Relaxed structures from a DFT study of interstitial Ni at the P core of the 30° Shockley partial in GaP (F-43m)

They can include metastable forms and reference structures, such as a clean host or a free molecule. Learned potentials proposed many of the starting structures, and made any amorphous part.

The defect in the dipole's cell (Ga288NiP288, charge -1, net moment 1 μB), relaxed in r2SCAN:
577
Lattice="20.6184 -18.908 0.9328 19.5518 18.908 -0.8187 0 0 15.4207" pbc="T T T"
P 12.017 9.049 -0.347
Ga 27.623 9.831 -0.271
P 16.531 5.892 -0.178
Ga 25.441 6.673 -0.195
P 18.739 9.032 -0.156
P 25.412 9.029 -0.197
Ga 14.261 9.825 -0.225
P 14.285 12.191 -0.198
Ga 16.596 3.533 -0.116
Ga 23.288 3.531 -0.093
P 23.223 5.889 -0.144
Ga 18.763 6.672 -0.145
Ga 20.967 9.815 -0.149
P 20.969 12.175 -0.113
Ga 16.527 12.97 -0.124
Ga 23.191 12.961 -0.138
P 23.213 15.319 -0.063
Ga 14.621 0.379 0.049
P 16.587 15.33 -0.04
Ga 18.827 16.132 -0.012
P 12.465 -0.463 0.113
Ga 25.826 -2.745 0.227
Ga 12.496 -2.823 0.274
P 30.425 -3.448 0.387
Ga 10.318 -6.061 0.458
Ga 30.407 -5.834 0.478
P 10.345 -3.748 0.475
P 8.07 -6.739 0.578
Ga 5.87 -2.788 0.701
Ga 32.693 -2.701 0.827
P 5.888 -0.412 0.88
Ga 3.743 0.425 0.95
P 39.621 -0.408 1.068
Ga 37.425 0.396 1.122
P 32.866 -0.355 1.23
P 4.066 2.773 1.155
Ga 6.359 3.511 1.226
P 6.387 5.887 1.314
Ga 33.164 3.602 1.444
P 33.201 5.95 1.48
Ga 8.631 6.671 1.504
P 30.951 2.886 1.61
Ga 28.759 6.73 1.612
P 28.744 9.073 1.635
Ga 10.894 9.861 1.556
P 9.193 -0.624 1.701
P 11.03 2.71 1.657
P 13.168 5.895 1.657
P 26.559 5.901 1.725
Ga 15.405 6.68 1.737
P 15.388 9.042 1.716
Ga 24.302 9.813 1.74
P 17.728 2.746 1.836
P 24.406 2.748 1.839
Ga 13.248 3.532 1.752
Ga 19.95 3.53 1.846
Ga 26.614 3.54 1.777
P 19.885 5.889 1.791
Ga 22.109 6.672 1.783
P 22.08 9.03 1.775
Ga 17.623 9.822 1.77
P 17.636 12.183 1.805
P 24.295 12.168 1.772
Ga 19.868 12.969 1.825
P 28.886 -0.391 1.882
Ga 24.535 0.389 1.936
P 19.914 15.33 1.906
Ga 22.141 16.131 1.891
P 15.675 -0.406 2.016
P 22.324 -0.403 1.972
Ga 11.299 0.366 1.963
Ga 17.875 0.39 1.98
P 18.005 -16.143 2.123
Ga 20.229 -15.344 2.091
P 20.235 -3.544 2.105
Ga 15.784 -2.765 2.127
Ga 22.457 -2.76 2.107
P 20.294 -12.983 2.165
Ga 15.863 -12.183 2.223
Ga 22.526 -12.197 2.175
P 15.868 -9.828 2.246
P 22.548 -9.834 2.201
Ga 24.784 -9.052 2.245
Ga 18.088 -9.045 2.202
P 18.068 -6.687 2.186
P 24.777 -6.689 2.218
Ga 20.29 -5.903 2.17
P 13.585 -3.574 2.214
P 26.972 -3.534 2.196
Ga 29.204 -2.708 2.238
Ga 30.939 0.629 2.242
Ga 13.619 -5.93 2.259
Ga 27.012 -5.895 2.287
Ga 9.196 -2.91 2.343
P 29.276 -9.857 2.389
Ga 11.424 -9.086 2.37
P 11.415 -6.744 2.395
P 31.532 -6.665 2.441
Ga 6.96 -5.96 2.523
P 6.972 -3.613 2.578
Ga 33.785 -5.911 2.652
P 33.836 -3.548 2.736
Ga 7.208 0.372 2.696
Ga 36.102 -2.778 2.83
P 2.702 -0.408 2.871
Ga 0.514 0.404 2.922
P 36.331 -0.419 3.034
Ga 34.14 0.361 3.13
P 7.517 2.701 3.148
P 34.246 2.752 3.329
Ga 32.097 6.723 3.428
Ga 9.796 3.453 3.493
Ga 29.885 3.698 3.549
P 9.775 5.844 3.451
P 29.858 6.02 3.542
P 12.016 9.047 3.51
Ga 12.015 6.667 3.558
Ga 14.259 9.829 3.632
Ga 27.634 9.837 3.582
P 14.378 2.742 3.712
P 27.727 2.758 3.697
P 16.534 5.893 3.68
P 23.23 5.892 3.709
Ga 18.765 6.674 3.712
Ga 25.447 6.684 3.658
P 18.743 9.035 3.699
P 25.418 9.04 3.657
Ga 20.972 9.82 3.707
P 14.278 12.197 3.66
P 20.981 12.181 3.741
Ga 16.522 12.972 3.736
Ga 23.207 12.971 3.717
Ga 27.801 0.375 3.826
P 21.075 2.745 3.785
Ga 16.603 3.532 3.751
Ga 23.289 3.532 3.761
P 16.575 15.332 3.826
P 23.253 15.333 3.786
Ga 18.815 16.131 3.849
P 19.003 -0.401 3.909
P 25.605 -0.403 3.902
Ga 14.509 0.386 3.909
Ga 21.209 0.387 3.89
P 21.33 -16.137 4.011
Ga 23.574 -15.341 4.021
Ga 19.113 -2.759 4.024
P 12.293 -0.419 3.968
Ga 16.901 -15.349 4.067
P 16.961 -12.985 4.134
P 23.639 -12.98 4.104
Ga 19.183 -12.196 4.101
P 19.199 -9.834 4.127
Ga 21.426 -9.049 4.125
P 21.411 -6.689 4.106
Ga 16.952 -5.906 4.115
Ga 23.642 -5.907 4.13
P 16.902 -3.549 4.056
P 23.587 -3.548 4.058
Ga 12.447 -2.776 4.123
Ga 25.816 -2.753 4.09
Ga 25.887 -12.209 4.165
P 25.916 -9.837 4.183
Ga 14.758 -9.05 4.186
P 14.739 -6.697 4.177
P 28.169 -6.664 4.24
P 30.439 -3.444 4.238
P 12.546 -9.844 4.274
Ga 28.157 -9.042 4.291
Ga 10.279 -5.926 4.313
Ga 30.411 -5.832 4.331
P 10.248 -3.56 4.323
P 8.068 -6.721 4.434
Ga 5.931 -2.784 4.553
Ga 32.729 -2.733 4.67
P 6.128 -0.417 4.662
Ga 31.006 0.625 4.723
Ga 3.909 0.396 4.757
P 39.573 -0.408 4.943
Ga 37.375 0.397 5.008
P 4.086 2.761 5
P 33.054 -0.413 5.076
Ga 6.353 3.523 5.067
P 6.394 5.895 5.161
Ga 33.183 3.609 5.278
P 33.208 5.955 5.336
Ga 8.643 6.662 5.344
P 30.987 2.871 5.427
Ga 10.892 9.863 5.41
P 10.964 2.691 5.489
P 13.157 5.884 5.513
Ga 28.755 6.741 5.493
P 28.743 9.082 5.5
Ga 13.201 3.515 5.595
Ga 26.606 3.546 5.613
P 19.888 5.889 5.646
P 26.556 5.907 5.58
Ga 15.396 6.673 5.591
Ga 22.111 6.672 5.637
P 15.386 9.037 5.569
P 22.081 9.03 5.63
Ga 17.623 9.819 5.624
Ga 24.302 9.814 5.596
P 24.295 12.168 5.631
P 29.063 -0.34 5.728
P 17.735 2.747 5.695
P 24.399 2.748 5.695
Ga 19.955 3.531 5.704
P 17.641 12.18 5.657
Ga 19.873 12.971 5.677
Ga 22.158 16.137 5.734
P 15.668 -0.403 5.833
P 22.303 -0.405 5.841
Ga 17.87 0.39 5.813
Ga 24.504 0.389 5.815
P 19.927 15.332 5.753
Ga 20.223 -15.344 5.948
Ga 11.152 0.354 5.897
P 17.995 -16.142 5.981
P 20.291 -12.982 6.02
Ga 22.523 -12.192 6.031
P 18.066 -6.686 6.046
Ga 20.288 -5.903 6.028
P 13.569 -3.559 6.045
P 20.231 -3.545 5.965
P 26.994 -3.515 6.048
Ga 15.772 -2.761 5.97
Ga 22.452 -2.761 5.966
Ga 15.868 -12.179 6.077
P 15.869 -9.825 6.105
P 22.55 -9.829 6.055
Ga 18.089 -9.043 6.06
Ga 24.787 -9.048 6.098
P 24.785 -6.682 6.071
Ga 13.613 -5.916 6.103
Ga 27.022 -5.881 6.139
Ga 29.232 -2.676 6.086
P 29.279 -9.862 6.24
Ga 11.42 -9.072 6.204
P 11.407 -6.728 6.207
P 31.529 -6.664 6.298
Ga 9.171 -2.851 6.329
Ga 6.958 -5.955 6.387
Ga 33.78 -5.908 6.517
P 6.963 -3.613 6.462
P 33.825 -3.545 6.615
Ga 36.086 -2.766 6.696
P 2.761 -0.401 6.668
Ga 0.561 0.401 6.737
Ga 7.134 0.386 6.681
P 9.215 -0.58 6.778
P 36.261 -0.403 6.929
Ga 34.054 0.421 7.05
P 7.467 2.73 7.014
P 34.234 2.785 7.193
Ga 9.76 3.45 7.337
P 9.766 5.844 7.306
Ga 32.089 6.727 7.281
Ga 29.892 3.594 7.384
P 29.873 5.952 7.388
Ga 12.006 6.666 7.411
P 12.015 9.046 7.363
Ga 27.624 9.841 7.439
P 27.708 2.775 7.543
P 16.533 5.895 7.534
Ga 25.442 6.677 7.516
P 25.414 9.033 7.514
Ga 14.259 9.824 7.486
P 14.285 12.19 7.512
Ga 27.878 0.422 7.619
P 14.369 2.739 7.554
P 21.073 2.743 7.644
Ga 16.591 3.536 7.599
Ga 23.288 3.532 7.619
P 23.224 5.89 7.567
Ga 18.764 6.675 7.567
P 18.741 9.035 7.555
Ga 20.97 9.819 7.562
P 20.975 12.179 7.597
Ga 16.528 12.97 7.586
Ga 23.198 12.969 7.572
P 23.231 15.328 7.645
P 25.665 -0.391 7.729
P 16.59 15.331 7.67
Ga 18.833 16.132 7.697
P 12.405 -0.419 7.803
P 18.972 -0.401 7.767
Ga 14.576 0.383 7.757
Ga 21.183 0.384 7.752
P 21.338 -16.139 7.857
Ga 16.901 -15.345 7.928
Ga 23.581 -15.347 7.866
P 16.884 -3.544 7.909
P 23.597 -3.542 7.909
Ga 19.099 -2.758 7.879
Ga 25.826 -2.745 7.938
P 16.961 -12.982 7.991
P 23.643 -12.983 7.951
Ga 19.184 -12.195 7.957
Ga 25.889 -12.21 8.014
P 19.202 -9.833 7.982
P 25.915 -9.837 8.035
Ga 14.748 -9.046 8.04
Ga 21.429 -9.047 7.98
P 14.723 -6.69 8.03
P 21.416 -6.686 7.96
Ga 16.941 -5.903 7.97
Ga 23.647 -5.903 7.983
Ga 12.457 -2.78 7.978
P 12.528 -9.827 8.128
Ga 28.156 -9.042 8.138
P 28.166 -6.664 8.093
P 30.425 -3.447 8.097
Ga 10.313 -6.011 8.171
Ga 30.407 -5.833 8.188
P 10.31 -3.699 8.18
P 8.073 -6.729 8.289
Ga 5.892 -2.763 8.415
Ga 32.693 -2.701 8.537
P 5.973 -0.395 8.58
Ga 3.808 0.407 8.642
P 39.632 -0.408 8.774
Ga 37.433 0.396 8.831
P 32.866 -0.355 8.941
P 4.059 2.768 8.863
Ga 6.328 3.535 8.927
P 6.382 5.905 9.022
Ga 33.164 3.603 9.153
P 33.201 5.951 9.189
Ga 8.631 6.677 9.188
P 10.969 2.7 9.329
P 30.952 2.887 9.32
Ga 28.759 6.734 9.323
P 28.744 9.078 9.345
Ga 10.893 9.862 9.264
Ga 13.197 3.523 9.437
P 13.158 5.89 9.365
P 26.56 5.904 9.435
Ga 15.396 6.675 9.446
P 15.385 9.039 9.426
P 17.724 2.746 9.547
P 24.407 2.748 9.55
Ga 26.615 3.542 9.487
P 19.884 5.888 9.502
Ga 22.108 6.672 9.494
P 22.079 9.029 9.486
Ga 17.621 9.82 9.479
Ga 24.301 9.814 9.45
P 17.637 12.182 9.515
P 24.295 12.168 9.483
Ga 19.869 12.97 9.534
P 9.146 -0.587 9.578
P 28.886 -0.39 9.592
Ga 24.535 0.389 9.646
Ga 19.946 3.529 9.558
P 19.919 15.331 9.616
Ga 22.149 16.133 9.597
P 15.656 -0.403 9.719
P 22.324 -0.404 9.681
Ga 11.235 0.362 9.692
Ga 17.861 0.389 9.688
P 18.007 -16.143 9.831
Ga 20.231 -15.346 9.798
P 20.234 -3.545 9.814
Ga 15.769 -2.761 9.835
Ga 22.456 -2.761 9.817
P 20.295 -12.984 9.873
Ga 15.864 -12.182 9.932
Ga 22.527 -12.197 9.882
P 22.549 -9.834 9.91
Ga 18.088 -9.044 9.912
P 18.067 -6.686 9.894
P 24.777 -6.688 9.926
Ga 20.29 -5.903 9.879
P 13.564 -3.557 9.913
P 26.972 -3.534 9.906
Ga 29.204 -2.708 9.948
P 15.868 -9.827 9.954
Ga 24.785 -9.051 9.951
Ga 13.608 -5.914 9.967
Ga 27.013 -5.895 9.996
Ga 30.938 0.629 9.952
P 29.275 -9.852 10.091
Ga 11.418 -9.066 10.082
P 11.402 -6.719 10.11
Ga 9.178 -2.844 10.078
P 31.533 -6.664 10.151
Ga 6.959 -5.956 10.232
P 6.973 -3.615 10.293
Ga 33.785 -5.91 10.362
P 33.838 -3.548 10.446
Ga 36.104 -2.778 10.539
Ga 7.241 0.382 10.488
P 2.729 -0.406 10.566
Ga 0.534 0.401 10.624
P 36.334 -0.419 10.741
Ga 34.143 0.361 10.838
P 7.475 2.731 10.854
P 34.247 2.752 11.037
P 9.762 5.867 11.145
Ga 32.097 6.723 11.135
Ga 9.747 3.486 11.157
P 12.015 9.046 11.219
Ga 29.886 3.698 11.259
P 29.858 6.02 11.251
Ga 12.007 6.665 11.264
Ga 14.257 9.828 11.342
Ga 27.634 9.837 11.293
P 14.351 2.734 11.404
P 27.727 2.758 11.407
P 16.526 5.888 11.389
P 23.229 5.891 11.419
Ga 18.759 6.67 11.422
Ga 25.447 6.684 11.368
P 18.739 9.031 11.409
P 25.418 9.04 11.367
Ga 20.968 9.817 11.417
P 14.278 12.196 11.37
Ga 16.521 12.971 11.445
Ga 23.201 12.966 11.426
Ga 27.801 0.375 11.535
P 21.075 2.744 11.494
Ga 16.584 3.527 11.455
Ga 23.289 3.532 11.471
P 20.976 12.177 11.451
P 16.575 15.332 11.535
P 23.242 15.327 11.501
P 19.002 -0.402 11.613
P 25.606 -0.404 11.612
Ga 14.508 0.382 11.626
Ga 21.208 0.386 11.597
Ga 18.815 16.131 11.556
P 21.326 -16.139 11.719
Ga 23.566 -15.344 11.726
Ga 19.112 -2.76 11.731
P 12.291 -0.423 11.689
Ga 16.903 -15.35 11.776
P 16.962 -12.985 11.843
P 23.639 -12.98 11.812
Ga 19.184 -12.197 11.809
P 19.2 -9.834 11.836
Ga 21.428 -9.05 11.834
P 21.412 -6.689 11.815
Ga 16.952 -5.906 11.823
Ga 23.642 -5.908 11.84
P 16.9 -3.55 11.759
P 23.588 -3.549 11.767
Ga 12.446 -2.777 11.84
Ga 25.816 -2.754 11.801
Ga 25.881 -12.197 11.871
P 25.913 -9.829 11.893
Ga 14.758 -9.049 11.892
P 14.738 -6.696 11.879
P 28.17 -6.664 11.95
P 30.439 -3.443 11.948
P 12.546 -9.843 11.977
Ga 28.157 -9.043 11.997
Ga 10.271 -5.909 12.041
Ga 30.412 -5.832 12.041
P 8.066 -6.721 12.145
P 10.236 -3.533 12.06
Ga 5.92 -2.803 12.257
Ga 32.729 -2.733 12.379
P 6.091 -0.44 12.393
Ga 31.006 0.625 12.433
Ga 3.888 0.397 12.484
P 39.578 -0.407 12.645
Ga 37.379 0.397 12.713
P 4.069 2.763 12.709
P 33.055 -0.413 12.785
Ga 6.327 3.54 12.759
P 6.38 5.907 12.871
Ga 33.185 3.607 12.987
P 33.209 5.954 13.042
Ga 8.629 6.667 13.038
P 30.987 2.87 13.136
Ga 10.893 9.863 13.119
P 10.902 2.721 13.158
P 13.142 5.861 13.222
Ga 28.755 6.737 13.203
P 28.743 9.079 13.209
Ga 13.192 3.48 13.306
Ga 26.606 3.545 13.323
P 26.555 5.905 13.29
Ga 15.385 6.661 13.3
Ga 22.109 6.67 13.347
P 15.379 9.029 13.279
P 22.078 9.027 13.34
Ga 17.618 9.813 13.334
Ga 24.3 9.809 13.306
P 24.289 12.163 13.342
P 29.063 -0.34 13.438
P 17.731 2.745 13.398
P 24.399 2.747 13.405
Ga 19.952 3.529 13.411
P 19.886 5.888 13.355
P 17.636 12.175 13.367
Ga 19.868 12.967 13.387
Ga 22.146 16.134 13.445
P 15.684 -0.408 13.538
P 22.304 -0.406 13.549
Ga 17.882 0.388 13.521
Ga 24.504 0.388 13.525
P 19.918 15.328 13.464
P 17.995 -16.142 13.691
Ga 20.223 -15.344 13.659
P 20.291 -12.982 13.731
Ga 22.524 -12.192 13.74
Ga 20.289 -5.904 13.737
P 13.582 -3.574 13.749
P 20.231 -3.546 13.673
Ga 15.783 -2.767 13.679
Ga 22.453 -2.762 13.675
Ga 11.26 0.315 13.666
Ga 15.869 -12.18 13.785
P 15.87 -9.826 13.812
P 22.55 -9.829 13.766
Ga 18.09 -9.045 13.769
Ga 24.787 -9.047 13.811
P 18.067 -6.687 13.753
P 24.784 -6.682 13.783
Ga 13.62 -5.929 13.812
P 26.994 -3.517 13.759
Ga 29.232 -2.677 13.796
Ga 11.423 -9.085 13.911
P 11.414 -6.742 13.913
Ga 27.023 -5.883 13.85
P 29.277 -9.859 13.952
P 31.529 -6.664 14.008
Ga 6.953 -5.968 14.096
Ga 9.171 -2.895 14.096
Ga 33.78 -5.908 14.227
P 6.953 -3.623 14.174
Ni 9.257 1.42 14.17
P 33.824 -3.545 14.325
Ga 36.086 -2.766 14.405
P 2.736 -0.402 14.387
Ga 0.542 0.402 14.45
Ga 7.001 0.353 14.414
P 36.263 -0.402 14.636
P 7.449 2.73 14.684
Ga 34.054 0.421 14.759
P 9.107 -0.638 14.877
P 34.234 2.785 14.904
P 9.763 5.883 15.023
Ga 32.092 6.72 14.99
Ga 9.857 3.541 15.121
Ga 29.892 3.592 15.094
P 29.874 5.949 15.098
Ga 12.019 6.672 15.122
Ga 27.877 0.421 15.329
P 14.372 2.729 15.268
P 27.708 2.773 15.253
P 25.664 -0.392 15.439
P 21.073 2.742 15.351
P 18.98 -0.402 15.477
Ga 21.188 0.384 15.461
P 21.335 -16.139 15.572
Ga 16.901 -15.345 15.639
Ga 23.577 -15.344 15.578
P 16.892 -3.548 15.619
P 23.596 -3.543 15.62
Ga 19.106 -2.759 15.588
P 16.961 -12.981 15.701
P 23.641 -12.981 15.664
Ga 19.184 -12.195 15.667
Ga 25.887 -12.21 15.731
P 19.202 -9.833 15.692
Ga 14.751 -9.053 15.749
Ga 21.429 -9.048 15.691
P 14.73 -6.697 15.739
P 21.416 -6.687 15.671
Ga 16.946 -5.907 15.68
Ga 23.647 -5.903 15.694
P 12.533 -9.837 15.834
P 25.914 -9.839 15.751
P 28.166 -6.667 15.806
Ga 28.155 -9.045 15.854
